Relaxed point defects in Zn2P3S9 (C2/m)

Each is one defect in a periodic cell, named by the atoms that it adds and removes. Nearby atoms may have rearranged, and its site needn't be the most stable one. Unless it was free, the lattice is the bulk crystal's, which may come from another functional.

One interstitial P atom (P13S36Zn8, charge +1), loosely relaxed in r2SCAN+rVV10:
57
Lattice="0 -10.6079 0 -8.4569 -5.3039 -6.4645 9.7125 -5.3039 -6.537" pbc="T T T"
P 0.595 -10.736 -12.167
S 2.23 -10.767 -10.915
S 2.771 -14.109 -10.834
S 1.964 -18.168 -10.683
P 3.079 -16.832 -9.778
S -0.55 -14.278 -8.817
S -0.643 -17.43 -8.686
S -0.36 -10.507 -8.739
S 5.14 -14.267 -8.169
S -3.744 -8.916 -8.169
S 5.057 -7.039 -8.223
S -3.619 -12.324 -8.073
S -3.599 -15.755 -7.96
P 7.454 -10.694 -7.99
P -1.47 -15.793 -7.912
Zn 7.433 -14.125 -7.777
S 5.35 -10.676 -7.845
Zn 7.439 -7.254 -7.84
Zn -1.334 -12.409 -7.716
S 2.226 -12.33 -7.567
Zn -1.48 -8.697 -7.618
S 2.335 -8.903 -7.497
P 1.248 -10.58 -7.441
P 4.544 -15.911 -7.223
P -4.161 -10.617 -7.223
S 2.451 -15.915 -7.063
S -6.258 -10.845 -6.9
S 7.754 -10.683 -5.888
P -3.478 -5.124 -5.84
S -1.378 -5.058 -5.789
P 5.649 -10.67 -5.73
S 8.001 -7.138 -5.582
Zn -6.248 -7.043 -5.638
S 7.995 -14.333 -5.54
Zn -6.421 -14.232 -5.497
P 0.162 -10.571 -5.511
S -0.874 -12.288 -5.432
S -0.813 -8.817 -5.39
Zn 2.796 -12.493 -5.304
Zn 2.855 -8.766 -5.229
S 4.9 -5.39 -5.163
S -3.767 -10.353 -5.107
S -4.201 -14.069 -4.975
S -4.042 -6.858 -5.027
P 2.757 -5.33 -4.955
S 5.077 -12.37 -4.852
P -5.839 -10.33 -4.918
S 5.135 -8.949 -4.851
S 1.769 -10.624 -4.224
S 2.012 -6.935 -4.056
S 2.003 -3.715 -4.084
S -1.278 -10.679 -2.369
S -1.462 -6.976 -2.358
S -1.513 -3.807 -2.42
S 1.391 -1.826 -1.306
S 1.426 -8.998 -1.249
P 0.377 -10.709 -1.135

One interstitial P atom (P13S36Zn8, charge +3), relaxed in r2SCAN+rVV10:
57
Lattice="0 -10.6079 0 -8.4569 -5.3039 -6.4645 9.7125 -5.3039 -6.537" pbc="T T T"
P 0.792 -10.608 -12.011
S 2.526 -17.545 -10.873
S 2.518 -14.338 -10.852
S 2.372 -10.625 -10.731
S -0.688 -17.524 -8.765
S -0.655 -14.323 -8.732
S -0.495 -10.59 -8.729
S 5.099 -14.194 -8.175
S 5.229 -7.011 -8.233
S -3.783 -12.361 -8.142
S -3.809 -8.91 -8.115
Zn 7.307 -14.157 -7.955
P -1.459 -15.923 -7.878
S 5.472 -10.642 -7.853
S -3.596 -15.955 -7.796
P 7.539 -10.552 -7.809
Zn 7.449 -7.166 -7.706
Zn -1.499 -12.468 -7.622
S 2.186 -12.319 -7.631
S 2.205 -8.887 -7.643
Zn -1.526 -8.745 -7.605
S -6.736 -6.819 -7.609
P 1.161 -10.596 -7.486
S -7.021 -14.006 -7.418
S 2.501 -15.963 -7.258
P 4.586 -15.95 -7.309
S -6.505 -10.595 -7.301
P -4.345 -10.649 -7.33
P 5.609 -10.654 -5.672
S 7.768 -10.602 -5.703
P -3.327 -5.345 -5.699
S -1.243 -5.35 -5.75
S 8.282 -14.003 -5.594
P 0.104 -10.587 -5.521
Zn 2.754 -12.48 -5.382
S -0.942 -12.298 -5.373
S -0.92 -8.866 -5.366
Zn 2.804 -8.761 -5.404
S 7.987 -6.811 -5.401
Zn -6.186 -7.172 -5.306
P -6.278 -10.555 -5.197
S 4.855 -5.353 -5.213
Zn -6.043 -14.159 -5.061
S -4.209 -10.652 -5.15
P 2.718 -5.328 -5.129
S 5.043 -12.371 -4.871
S 5.078 -8.917 -4.877
S -3.839 -14.199 -4.828
S -3.968 -7.016 -4.782
S 1.76 -10.596 -4.277
S 1.914 -3.73 -4.27
S 1.952 -6.932 -4.247
S -1.112 -10.624 -2.284
S -1.267 -6.93 -2.139
S -1.252 -3.725 -2.145
P 0.467 -10.608 -1.001
P 0.003 -7.293 -0.002

One interstitial P atom (P13S36Zn8, charge -1), loosely relaxed in r2SCAN+rVV10:
57
Lattice="0 -10.6079 0 -8.4569 -5.3039 -6.4645 9.7125 -5.3039 -6.537" pbc="T T T"
P 0.745 -10.791 -12.067
S -0.087 -12.595 -11.897
S 1.704 -17.801 -11.066
S 2.368 -10.629 -10.801
S 2.77 -14.026 -10.715
P 3.397 -17.308 -10.041
S -0.613 -14.215 -8.79
S -0.387 -10.496 -8.74
S -0.654 -17.374 -8.647
S 5.377 -14.479 -8.482
S 2.688 -16.296 -8.273
S -3.74 -8.839 -8.182
S -3.708 -12.229 -8.011
S -3.595 -15.699 -7.871
P -1.471 -15.741 -7.852
P 7.562 -10.767 -7.876
S 5.443 -10.716 -7.887
S 5.484 -7.291 -7.93
Zn 7.526 -14.279 -7.763
Zn -1.437 -12.342 -7.701
Zn 7.717 -7.346 -7.659
S 2.205 -12.341 -7.572
S 2.309 -8.902 -7.571
Zn -1.5 -8.668 -7.618
P 4.656 -16.116 -7.518
P 1.238 -10.587 -7.457
P -4.221 -10.495 -7.167
S -6.305 -10.689 -6.852
S 7.701 -10.697 -5.761
P 5.595 -10.676 -5.739
P -3.433 -5.047 -5.742
S -1.321 -4.967 -5.74
S 7.918 -14.55 -5.51
P 0.157 -10.546 -5.522
S 4.5 -5.193 -5.499
Zn -6.519 -14.05 -5.422
S -0.912 -12.237 -5.43
S -0.803 -8.785 -5.401
Zn -6.122 -6.991 -5.419
Zn 2.687 -12.561 -5.263
Zn 2.755 -8.633 -5.273
P 2.259 -5.273 -5.294
S -3.786 -10.202 -5.09
S -4.214 -14.029 -4.871
S 5.013 -12.411 -4.946
S -3.891 -6.806 -4.909
P -5.881 -10.253 -4.823
S 5.042 -8.986 -4.839
S 1.772 -10.582 -4.263
S 1.995 -6.878 -4.031
S 1.905 -3.695 -4.017
S -1.061 -10.809 -2.291
S -1.296 -7.057 -2.172
S -1.255 -3.927 -2.246
S 1.549 -8.985 -1.215
S 1.673 -1.778 -1.167
P 0.563 -10.722 -1.038

One interstitial P atom (P13S36Zn8, charge -3), loosely relaxed in r2SCAN+rVV10:
57
Lattice="0 -10.6079 0 -8.4569 -5.3039 -6.4645 9.7125 -5.3039 -6.537" pbc="T T T"
P 0.643 -10.611 -12.06
S 2.264 -17.475 -10.874
S 2.33 -14.292 -10.9
S 2.248 -10.615 -10.795
S -0.771 -14.426 -9.238
S -0.818 -17.544 -9.141
S -0.554 -10.609 -8.773
S 5.228 -14.174 -8.207
S 5.209 -6.991 -8.186
S -3.761 -12.323 -8.061
P -1.165 -15.944 -7.938
Zn -1.506 -12.745 -7.924
S 5.385 -10.568 -7.932
P 7.51 -10.597 -7.926
Zn -1.481 -8.6 -7.765
Zn 7.466 -7.138 -7.767
Zn 7.48 -14.048 -7.742
S 2.277 -9 -7.725
S -3.721 -8.877 -7.734
S 2.016 -12.38 -7.595
P 1.063 -10.611 -7.523
S -3.245 -15.919 -7.423
P 4.659 -15.876 -7.313
S 2.509 -15.89 -7.214
S -6.293 -10.648 -7.191
P -3.98 -10.696 -6.87
S -0.132 -5.29 -6.256
P 5.544 -10.57 -5.801
S 7.658 -10.604 -5.811
S -1.076 -13.101 -5.713
P -0.049 -10.187 -5.605
S -0.504 -8.251 -5.648
S 8.037 -14.211 -5.489
S 8.033 -7.005 -5.508
Zn 2.583 -12.411 -5.364
Zn 2.689 -8.723 -5.446
Zn -6.364 -14.016 -5.281
P -1.849 -11.233 -5.345
Zn -6.272 -7.161 -5.313
P -3.139 -5.25 -5.23
S 4.916 -5.247 -5.205
P -6.492 -10.604 -5.15
P 2.802 -5.27 -5.103
S 4.886 -12.256 -4.968
S 4.951 -8.867 -4.954
S -4.412 -10.66 -4.764
S -4.227 -14.17 -4.668
S -4.152 -6.968 -4.627
S 1.567 -10.539 -4.316
S 2.129 -6.874 -4.138
S 2.068 -3.694 -4.119
S -1.143 -10.593 -2.265
S -1.339 -6.873 -2.238
S -1.346 -3.711 -2.244
S 1.495 -8.873 -1.101
S 1.524 -1.688 -1.121
P 0.488 -10.59 -0.984

One interstitial P atom (P13S36Zn8, charge +2, atomic moments summing to 0.6 μB), loosely relaxed in r2SCAN+rVV10:
57
Lattice="0 -10.6079 0 -8.4569 -5.3039 -6.4645 9.7125 -5.3039 -6.537" pbc="T T T"
P 1.195 -17.764 -12.901
P 0.863 -10.578 -12.065
S -0.151 -19.294 -12.029
S -0.438 -12.059 -11.856
S 2.592 -17.56 -10.903
S 2.585 -14.344 -10.775
S 2.431 -10.592 -10.767
S -0.667 -17.507 -8.776
S -0.661 -14.317 -8.761
S -0.481 -10.574 -8.756
S -3.797 -12.329 -8.164
S 5.235 -6.987 -8.192
S 5.155 -14.174 -8.111
S -3.785 -8.887 -8.135
P -1.461 -15.913 -7.893
Zn 7.377 -14.183 -7.888
S -3.592 -15.934 -7.816
S 5.411 -10.596 -7.798
P 7.493 -10.595 -7.755
Zn -1.508 -12.454 -7.669
Zn 7.472 -7.146 -7.666
S 2.155 -12.332 -7.629
S 2.213 -8.896 -7.628
Zn -1.514 -8.733 -7.632
P 1.154 -10.596 -7.491
S 2.509 -15.93 -7.254
P 4.599 -15.925 -7.278
P -4.339 -10.613 -7.332
S -6.484 -10.533 -7.279
S -1.236 -5.341 -5.77
S 7.765 -10.758 -5.661
P -3.326 -5.331 -5.713
P 5.541 -10.607 -5.64
P 0.078 -10.592 -5.539
Zn 2.721 -12.478 -5.373
S -0.98 -12.297 -5.409
S -0.94 -8.867 -5.387
Zn 2.766 -8.747 -5.372
Zn -6.041 -14.172 -5.315
Zn -6.204 -7.177 -5.328
S -4.173 -10.632 -5.158
P -6.247 -10.541 -5.181
S 4.825 -5.335 -5.171
P 2.688 -5.316 -5.122
S -3.854 -14.205 -4.831
S 4.966 -12.325 -4.822
S 5.021 -8.87 -4.826
S -3.966 -7.01 -4.818
S 1.716 -10.609 -4.283
S 1.886 -6.912 -4.257
S 1.871 -3.725 -4.263
S -1.088 -10.646 -2.261
S -1.293 -6.925 -2.111
S -1.315 -3.75 -2.086
S 1.721 -8.988 -1.157
S 1.561 -1.782 -1.116
P 0.579 -10.664 -1.044

One interstitial P atom (P13S36Zn8, charge -2, atomic moments summing to 0.5 μB), loosely relaxed in r2SCAN+rVV10:
57
Lattice="0 -10.6079 0 -8.4569 -5.3039 -6.4645 9.7125 -5.3039 -6.537" pbc="T T T"
P 0.619 -10.598 -12.076
S 2.272 -17.458 -10.903
S 2.312 -14.266 -10.894
S 2.211 -10.599 -10.791
S -0.893 -17.536 -9.093
S -0.789 -14.363 -9.082
S -0.564 -10.613 -8.678
S 5.221 -14.164 -8.269
S 5.211 -6.969 -8.271
S -3.838 -12.297 -8.023
P -1.195 -15.947 -7.858
S 5.419 -10.576 -7.931
P 7.542 -10.6 -7.939
S -3.793 -8.852 -7.918
Zn 7.464 -14.02 -7.764
Zn -1.542 -12.673 -7.755
Zn 7.449 -7.137 -7.767
S 2.269 -8.973 -7.703
Zn -1.494 -8.623 -7.686
S 2.026 -12.376 -7.569
P 1.097 -10.602 -7.468
S -3.278 -15.857 -7.374
P 4.656 -15.866 -7.373
S -6.54 -10.564 -7.296
S 2.512 -15.893 -7.244
P -4.424 -10.59 -7.164
S -0.146 -5.435 -6.194
P 5.603 -10.593 -5.809
S 7.709 -10.645 -5.826
S -0.925 -13.272 -5.574
S 8.03 -14.191 -5.508
P 0.103 -10.235 -5.485
S -0.571 -8.361 -5.539
S 8.012 -6.991 -5.51
Zn 2.687 -12.423 -5.361
Zn 2.811 -8.703 -5.45
Zn -6.359 -14.041 -5.287
P -1.64 -11.422 -5.259
Zn -6.296 -7.11 -5.322
S 4.936 -5.256 -5.265
P -6.554 -10.564 -5.164
P -3.163 -5.25 -5.194
P 2.829 -5.275 -5.14
S 4.96 -12.284 -4.978
S -4.44 -10.61 -5.032
S 5.052 -8.873 -4.965
S -4.242 -14.168 -4.613
S -4.174 -6.988 -4.645
S 1.742 -10.52 -4.26
S 2.151 -6.88 -4.175
S 2.112 -3.704 -4.138
S -1.153 -10.58 -2.276
S -1.324 -6.87 -2.277
S -1.312 -3.699 -2.224
S 1.508 -8.874 -1.104
S 1.511 -1.682 -1.128
P 0.483 -10.583 -0.997

One interstitial S atom (P12S37Zn8, charge +2), relaxed in r2SCAN+rVV10:
57
Lattice="0 -10.6079 0 -8.4569 -5.3039 -6.4645 9.7125 -5.3039 -6.537" pbc="T T T"
S 0.026 -19.294 -12.005
P 0.907 -10.626 -12.02
S 3.032 -17.719 -10.86
S 2.502 -14.446 -10.9
S 2.495 -10.69 -10.746
S 1.051 -18.108 -10.609
S -0.902 -17.579 -8.656
S -0.455 -10.592 -8.715
S -0.609 -14.388 -8.647
S -3.729 -12.437 -8.16
S -3.797 -8.986 -8.216
S 5.315 -6.894 -8.201
S 5.316 -14.065 -8.064
Zn 7.577 -13.902 -8.058
S 5.487 -10.525 -7.907
P 7.595 -10.455 -7.927
P -1.499 -15.922 -7.756
S -3.611 -15.884 -7.673
Zn 7.549 -7.063 -7.704
S -6.756 -14.221 -7.588
Zn -1.443 -12.477 -7.614
S 2.213 -12.298 -7.614
S 2.226 -8.863 -7.584
P 1.192 -10.577 -7.459
Zn -1.583 -8.854 -7.521
S -6.488 -10.693 -7.385
P -4.344 -10.711 -7.418
S 2.644 -15.798 -7.262
P 4.739 -15.827 -7.27
P 5.66 -10.524 -5.761
S 7.767 -10.443 -5.825
S -1.212 -5.435 -5.657
P -3.305 -5.449 -5.591
Zn -5.935 -14.407 -5.469
P 0.14 -10.604 -5.492
Zn 2.858 -12.413 -5.376
S -0.92 -12.307 -5.356
Zn -6.198 -7.246 -5.388
S 8.017 -6.765 -5.407
P -6.246 -10.554 -5.331
S -0.905 -8.892 -5.327
Zn 2.822 -8.716 -5.338
S -4.183 -10.658 -5.247
S 4.917 -5.276 -5.155
P 2.788 -5.236 -5.131
S 5.119 -12.238 -4.904
S 5.092 -8.81 -4.909
S -3.962 -7.187 -4.835
S -3.847 -14.378 -4.635
S 1.791 -10.586 -4.255
S 1.956 -6.834 -4.288
S 1.974 -3.646 -4.266
S -1.201 -6.698 -2.302
S -1.033 -10.541 -2.232
S -1.241 -3.57 -2.223
S 1.594 -1.751 -1.15
P 0.628 -10.615 -1.017

One interstitial S atom (P12S37Zn8, charge -2), loosely relaxed in r2SCAN+rVV10:
57
Lattice="0 -10.6079 0 -8.4569 -5.3039 -6.4645 9.7125 -5.3039 -6.537" pbc="T T T"
P 0.729 -10.731 -12.019
S -0.195 -12.493 -11.844
S 2.683 -14.41 -10.782
S 2.407 -10.656 -10.807
S 3.155 -17.543 -10.5
S -0.457 -17.387 -8.839
S -0.346 -10.584 -8.771
S -0.528 -14.222 -8.749
S -3.522 -8.699 -8.41
S -3.745 -12.145 -8.296
S 5.195 -14.306 -8.099
S -3.497 -15.752 -8.004
P -1.371 -15.842 -7.977
P 7.387 -10.675 -7.87
Zn -1.575 -12.386 -7.756
Zn -1.357 -8.657 -7.791
S 5.265 -7.11 -7.79
Zn 7.467 -14.099 -7.688
S -6.687 -14.47 -7.606
S 5.344 -10.396 -7.553
Zn 7.56 -7.254 -7.616
S 2.259 -12.32 -7.531
P -4.36 -10.334 -7.549
S 2.242 -8.887 -7.503
P 1.222 -10.615 -7.442
S -6.834 -10.966 -7.166
S 2.527 -15.986 -7.144
P 4.635 -15.95 -7.127
S 8.147 -10.998 -5.885
S -1.274 -5.362 -5.857
P -3.383 -5.324 -5.891
P 0.052 -10.613 -5.555
S -1.006 -12.304 -5.473
S -0.944 -8.87 -5.488
S 7.977 -14.428 -5.413
S -4.077 -10.406 -5.402
P 5.655 -10.361 -5.411
Zn -6.309 -7.249 -5.399
Zn -6.226 -14.1 -5.329
Zn 2.839 -12.409 -5.248
Zn 2.659 -8.685 -5.198
S -4.018 -7.095 -5.242
P -6.134 -10.672 -5.146
P 2.63 -5.261 -5.024
S 4.755 -5.181 -5.014
S -3.954 -14.294 -4.912
S 5.011 -12.178 -4.703
S 4.813 -8.722 -4.546
S 1.621 -10.602 -4.227
S 1.726 -6.812 -4.167
S 1.8 -3.638 -4.243
S -1.97 -6.937 -2.54
S -1.157 -10.655 -2.204
S -1.443 -3.805 -2.246
S 1.409 -1.917 -1.16
P 0.521 -10.744 -0.995
S 0.021 -6.84 -0.066

One interstitial S atom (P12S37Zn8, charge +1, atomic moments summing to 0.6 μB), relaxed in r2SCAN+rVV10:
57
Lattice="0 -10.6079 0 -8.4569 -5.3039 -6.4645 9.7125 -5.3039 -6.537" pbc="T T T"
P 0.737 -10.659 -12.048
S -0.191 -12.417 -11.909
S 1.264 -17.791 -10.752
S 2.613 -14.324 -10.811
S 2.374 -10.586 -10.772
S 3.208 -17.534 -10.611
S -0.714 -17.542 -8.677
S -0.606 -14.361 -8.704
S -0.433 -10.629 -8.744
S 5.28 -14.212 -8.252
S -3.737 -8.965 -8.253
S -3.736 -12.405 -8.084
S 5.351 -7.021 -8.056
S 5.456 -10.52 -7.909
P 7.576 -10.54 -7.93
S -3.586 -15.896 -7.784
P -1.467 -15.915 -7.819
Zn 7.528 -14.043 -7.784
Zn 7.621 -7.15 -7.698
Zn -1.448 -12.482 -7.639
S 2.235 -12.331 -7.629
S 2.236 -8.899 -7.608
Zn -1.505 -8.828 -7.611
P 1.208 -10.619 -7.484
S 2.627 -15.912 -7.273
P 4.731 -15.885 -7.298
P -4.276 -10.647 -7.345
S -6.404 -10.625 -7.208
P 5.637 -10.517 -5.774
S 7.729 -10.439 -5.822
P -3.347 -5.372 -5.678
S -1.25 -5.374 -5.708
S 7.935 -14.376 -5.496
P 0.151 -10.618 -5.52
Zn -6.087 -14.28 -5.418
Zn 2.856 -12.439 -5.378
S -0.904 -12.32 -5.383
S -0.875 -8.892 -5.387
Zn 2.792 -8.729 -5.355
Zn -6.258 -7.1 -5.359
S -3.986 -10.485 -5.203
P -6.059 -10.432 -5.162
S 4.905 -5.199 -5.178
P 2.783 -5.267 -5.147
S 5.125 -12.273 -4.96
S 5.041 -8.853 -4.852
S -3.993 -7.078 -4.87
S -3.906 -14.281 -4.779
S 1.786 -10.6 -4.265
S 1.972 -6.854 -4.26
S 1.943 -3.675 -4.303
S -1.066 -10.59 -2.268
S -1.257 -3.686 -2.283
S -1.293 -6.849 -2.219
S 1.539 -8.821 -1.074
S 1.636 -1.653 -1.145
P 0.549 -10.579 -0.999

One interstitial S atom (P12S37Zn8, charge -1, atomic moments summing to 0.6 μB), loosely relaxed in r2SCAN+rVV10:
57
Lattice="0 -10.6079 0 -8.4569 -5.3039 -6.4645 9.7125 -5.3039 -6.537" pbc="T T T"
P 0.736 -10.673 -12.021
S -0.372 -19.605 -11.89
S -0.236 -12.416 -11.863
S 2.396 -10.634 -10.787
S 2.716 -14.371 -10.665
S 3.09 -17.542 -10.49
S -0.59 -17.466 -8.86
S -0.534 -14.293 -8.759
S -0.406 -10.601 -8.756
S -3.66 -8.88 -8.348
S -3.736 -12.323 -8.166
S 5.233 -14.306 -8.11
P -1.419 -15.888 -7.972
S -3.541 -15.805 -7.979
P 7.365 -10.62 -7.985
S 5.282 -7.109 -7.841
Zn 7.498 -14.082 -7.683
Zn -1.505 -12.459 -7.712
S 5.282 -10.449 -7.72
Zn -1.455 -8.702 -7.737
Zn 7.583 -7.216 -7.653
S 2.219 -12.326 -7.569
P 1.192 -10.612 -7.458
S 2.211 -8.882 -7.533
P -4.278 -10.541 -7.391
P 4.665 -15.956 -7.152
S 2.552 -15.978 -7.149
S -6.682 -10.698 -7.086
S 7.956 -10.71 -5.933
S -1.296 -5.372 -5.856
P -3.409 -5.347 -5.86
P 5.554 -10.535 -5.61
P 0.073 -10.609 -5.542
S -0.925 -8.867 -5.463
S -0.969 -12.313 -5.434
Zn -6.329 -7.226 -5.36
Zn -6.239 -14.09 -5.323
Zn 2.773 -12.46 -5.295
S -4.023 -10.465 -5.275
Zn 2.725 -8.713 -5.254
S -4.03 -7.113 -5.188
P -6.109 -10.625 -5.024
P 2.687 -5.286 -5.034
S 4.809 -5.208 -5.033
S -3.975 -14.309 -4.894
S 5.005 -12.321 -4.848
S 4.931 -8.879 -4.642
S 1.671 -10.609 -4.241
S 1.814 -3.689 -4.236
S 1.855 -6.863 -4.147
S -1.869 -6.929 -2.538
S -1.463 -3.756 -2.343
S -1.137 -10.625 -2.221
S 1.666 -9.032 -1.121
S 1.452 -1.84 -1.139
P 0.521 -10.682 -0.987
S 0.013 -6.427 -0.038

Zn in place of one P atom (P11S36Zn9, charge +1), loosely relaxed in r2SCAN+rVV10:
56
Lattice="0 -10.6079 0 -8.4569 -5.3039 -6.4645 9.7125 -5.3039 -6.537" pbc="T T T"
P 0.75 -10.512 -11.981
S -0.221 -19.379 -11.915
S -0.268 -12.23 -11.799
Zn 3.162 -12.573 -11.52
S 3.046 -17.685 -10.732
S 2.406 -10.507 -10.719
S 2.389 -14.523 -10.571
S -0.544 -10.475 -8.667
S -0.864 -14.194 -8.642
S -3.857 -15.742 -8.406
S -3.748 -8.939 -8.288
S -0.72 -17.257 -8.241
S 5.327 -14.228 -8.235
S 5.329 -7.03 -8.07
S 5.479 -10.565 -7.939
P 7.591 -10.589 -7.949
P -1.927 -15.692 -7.822
S -3.864 -12.29 -7.816
Zn 7.569 -14.018 -7.699
S 2.141 -12.232 -7.648
S 2.128 -8.786 -7.585
Zn 7.571 -7.161 -7.59
Zn -1.54 -12.325 -7.539
Zn -1.496 -8.639 -7.49
P 1.122 -10.514 -7.442
S -7.001 -7.147 -7.394
S 2.626 -15.891 -7.265
P 4.731 -15.898 -7.299
Zn -4.606 -6.964 -7.325
P -4.436 -10.513 -7.167
S -6.53 -10.501 -7.112
P 5.659 -10.586 -5.804
S 7.766 -10.606 -5.832
S -1.954 -4.73 -5.636
Zn -6.046 -14.202 -5.489
Zn 2.805 -12.417 -5.417
P 0.115 -10.558 -5.446
Zn 2.843 -8.708 -5.369
S -0.885 -12.283 -5.311
S -0.975 -8.874 -5.239
S 4.919 -5.215 -5.179
S -4.173 -10.163 -5.096
P 2.794 -5.264 -5.147
S 5.086 -12.335 -5.032
P -6.266 -10.606 -5.001
S 5.116 -8.858 -4.982
S -4.177 -6.989 -4.999
S -3.844 -4.904 -4.908
S 1.804 -10.564 -4.256
S 1.931 -3.668 -4.321
S 2.021 -6.854 -4.236
S -1.325 -6.871 -2.32
S -1.069 -10.629 -2.197
S -1.285 -3.669 -2.23
S 1.655 -8.952 -1.182
P 0.539 -10.593 -0.941

Zn in place of one P atom (P11S36Zn9, charge +3), loosely relaxed in r2SCAN+rVV10:
56
Lattice="0 -10.6079 0 -8.4569 -5.3039 -6.4645 9.7125 -5.3039 -6.537" pbc="T T T"
Zn 2.3 -12.965 -12.059
P 0.778 -10.584 -11.956
S -0.115 -12.433 -11.909
S -0.326 -19.552 -11.793
S 2.4 -10.779 -10.719
S 2.52 -17.622 -10.549
S 2.95 -14.456 -10.529
S -0.741 -14.449 -8.653
S -0.53 -10.679 -8.707
S -0.655 -7.001 -8.533
S -3.728 -16.252 -8.362
S -3.766 -12.274 -8.353
S 5.313 -6.914 -8.16
P -1.761 -16.031 -7.983
S 5.26 -14.1 -7.945
P 7.616 -10.566 -7.887
S 5.494 -10.55 -7.899
S -3.904 -8.96 -7.869
Zn 7.562 -7.136 -7.705
Zn -4.59 -14.332 -7.583
Zn 7.539 -14.011 -7.598
Zn -1.482 -12.543 -7.615
S 2.108 -12.427 -7.58
S 2.177 -8.988 -7.618
Zn -1.598 -8.882 -7.562
P 1.114 -10.686 -7.456
S -6.938 -14.089 -7.434
S 2.588 -15.927 -7.193
P 4.687 -15.875 -7.197
P -4.457 -10.725 -7.176
S -6.557 -10.784 -7.068
P 5.661 -10.543 -5.775
S 7.768 -10.536 -5.766
S -1.489 -5.578 -5.757
P 0.09 -10.672 -5.474
Zn 2.754 -8.783 -5.369
Zn 2.805 -12.517 -5.343
S -1.022 -12.36 -5.344
S -0.948 -8.965 -5.317
S -3.967 -14.165 -5.235
Zn -6.352 -14.17 -5.053
S -4.145 -11.073 -5.109
S 4.873 -5.364 -5.094
P 2.739 -5.341 -5.074
S 5.111 -12.308 -4.978
P -6.279 -10.837 -4.957
S 5.04 -8.838 -4.955
S -3.224 -5.403 -4.78
S 1.858 -6.941 -4.267
S 1.75 -10.663 -4.249
S 1.977 -3.739 -4.177
S -1.101 -10.529 -2.196
S -1.284 -6.884 -2.183
S -1.257 -3.679 -2.23
S 1.655 -1.641 -1.14
P 0.527 -10.601 -0.958

Zn in place of one P atom (P11S36Zn9, charge -1), loosely relaxed in r2SCAN+rVV10:
56
Lattice="0 -10.6079 0 -8.4569 -5.3039 -6.4645 9.7125 -5.3039 -6.537" pbc="T T T"
P 0.531 -10.604 -12.057
S 2.521 -17.505 -10.806
S 2.531 -14.348 -10.783
S 2.083 -10.619 -10.732
S -0.615 -17.509 -8.991
S -0.611 -14.28 -8.979
S -0.503 -10.595 -8.723
S 5.183 -14.207 -8.225
S 5.177 -7.009 -8.248
S -3.471 -15.894 -8.118
P -1.412 -15.895 -8.037
S -3.766 -12.329 -8.032
S -3.764 -8.838 -7.969
P 7.524 -10.603 -7.872
S 5.411 -10.597 -7.771
Zn 7.439 -7.147 -7.759
Zn 7.447 -14.058 -7.748
Zn -1.45 -12.557 -7.725
Zn -1.436 -8.629 -7.723
S 2.177 -12.326 -7.617
S 2.211 -8.909 -7.616
P 1.147 -10.607 -7.488
P 4.595 -15.916 -7.368
S 2.489 -15.914 -7.274
S -6.44 -10.6 -7.22
P -4.326 -10.598 -7.209
S -0.887 -5.296 -6.05
Zn -3.149 -5.321 -5.897
S 7.751 -10.624 -5.764
P 5.639 -10.617 -5.672
S 7.982 -14.179 -5.492
P 0.079 -10.599 -5.539
S 7.927 -6.997 -5.493
Zn 2.782 -12.455 -5.37
S -0.933 -12.33 -5.43
S -0.897 -8.849 -5.43
Zn 2.799 -8.781 -5.361
S 4.843 -5.323 -5.253
Zn -6.399 -14.158 -5.237
Zn -6.415 -7.088 -5.243
P 2.729 -5.312 -5.154
P -6.319 -10.62 -5.106
S -4.197 -10.638 -5.067
S 5.036 -12.339 -4.869
S 5.052 -8.893 -4.857
S 1.718 -10.615 -4.27
S -4.413 -6.406 -4.307
S -4.407 -4.243 -4.287
S 1.977 -6.911 -4.244
S 1.983 -3.715 -4.232
S -1.157 -10.604 -2.274
S -1.384 -6.881 -2.248
S -1.365 -3.718 -2.231
P 0.44 -10.616 -0.955
S 1.509 -8.92 -1.043
S 1.46 -1.733 -1.04

Zn in place of one P atom (P11S36Zn9, charge -3), loosely relaxed in r2SCAN+rVV10:
56
Lattice="0 -10.6079 0 -8.4569 -5.3039 -6.4645 9.7125 -5.3039 -6.537" pbc="T T T"
P 0.679 -10.625 -12.035
S 2.369 -17.569 -10.883
S 2.351 -14.397 -10.91
S 2.274 -10.695 -10.757
S -0.789 -17.485 -8.851
S -0.732 -14.32 -8.853
S -0.556 -10.587 -8.723
S 5.246 -14.157 -8.257
S 5.225 -6.937 -8.265
S -3.847 -8.938 -8.068
S -3.828 -12.379 -8.048
P 7.526 -10.517 -7.973
S 5.407 -10.375 -7.989
S -3.595 -15.857 -7.845
P -1.58 -15.885 -7.812
Zn 7.493 -7.091 -7.788
Zn 7.509 -14.006 -7.718
Zn -1.53 -12.549 -7.678
Zn -1.568 -8.643 -7.655
S 2.115 -12.327 -7.632
S 2.166 -8.904 -7.647
P 1.096 -10.602 -7.503
S -6.835 -14.231 -7.443
S 2.55 -15.862 -7.275
P 4.666 -15.846 -7.35
S -6.549 -10.65 -7.293
P -4.445 -10.656 -7.244
S 7.685 -10.59 -5.853
S -0.975 -5.275 -5.882
P 5.59 -10.575 -5.837
S 8.089 -14.206 -5.463
P 0.055 -10.587 -5.538
S 8.014 -6.991 -5.507
Zn 2.754 -12.432 -5.397
S -0.966 -12.305 -5.396
S -0.944 -8.862 -5.398
Zn 2.771 -8.752 -5.403
Zn -3.351 -5.407 -5.416
Zn -6.148 -7.242 -5.274
P -6.476 -10.683 -5.153
P 2.761 -5.28 -5.156
S 4.861 -5.275 -5.178
Zn -6.104 -14.152 -5.118
S -4.357 -10.747 -5.128
S 5.02 -12.319 -5.029
S 5.008 -8.897 -4.908
S -4.067 -7.383 -4.633
S 1.717 -10.588 -4.293
S 1.966 -6.883 -4.281
S 1.967 -3.69 -4.255
S -4.083 -3.611 -4.228
S -1.36 -6.827 -2.27
S -1.078 -10.533 -2.242
S -1.236 -3.654 -2.223
S 1.518 -1.732 -1.079
P 0.55 -10.606 -0.939
